Relaxed point defects in LiPd2Zr2Mg (P4mm)

Each is one defect in a periodic cell, named by the atoms that it adds and removes. Nearby atoms may have rearranged, and its site needn't be the most stable one. Unless it was free, the lattice is the bulk crystal's, which may come from another functional.

One interstitial H atom (HLi4Mg4Pd8Zr8), relaxed in r2SCAN with the lattice free:
25
Lattice="0 -6.6994 0 -3.3316 -3.3497 9.6988 -13.3264 -13.3988 19.3976" pbc="T T T"
Pd -3.308 -10.015 7.442
Pd -3.308 -6.691 7.442
Mg -4.976 -8.353 8.992
Mg -4.974 -5.003 9.004
Li -6.64 -10.019 10.551
Li -6.64 -6.686 10.551
Pd -4.987 -11.702 11.934
Pd -4.987 -8.353 11.929
Zr -6.64 -10.023 13.503
Zr -6.64 -6.682 13.503
Zr -8.312 -11.702 15.522
Zr -8.269 -8.353 15.573
Pd -9.971 -13.368 17.159
Pd -9.971 -10.037 17.159
Mg -11.637 -15.052 18.702
Mg -11.635 -11.702 18.691
Li -13.303 -20.072 20.241
Li -13.303 -16.732 20.241
Pd -11.624 -15.052 21.633
Pd -11.623 -11.702 21.628
Zr -13.303 -16.692 23.145
Zr -13.303 -13.412 23.145
H -13.303 -18.402 24.211
Zr -14.961 -15.052 25.22
Zr -15.005 -18.402 25.272
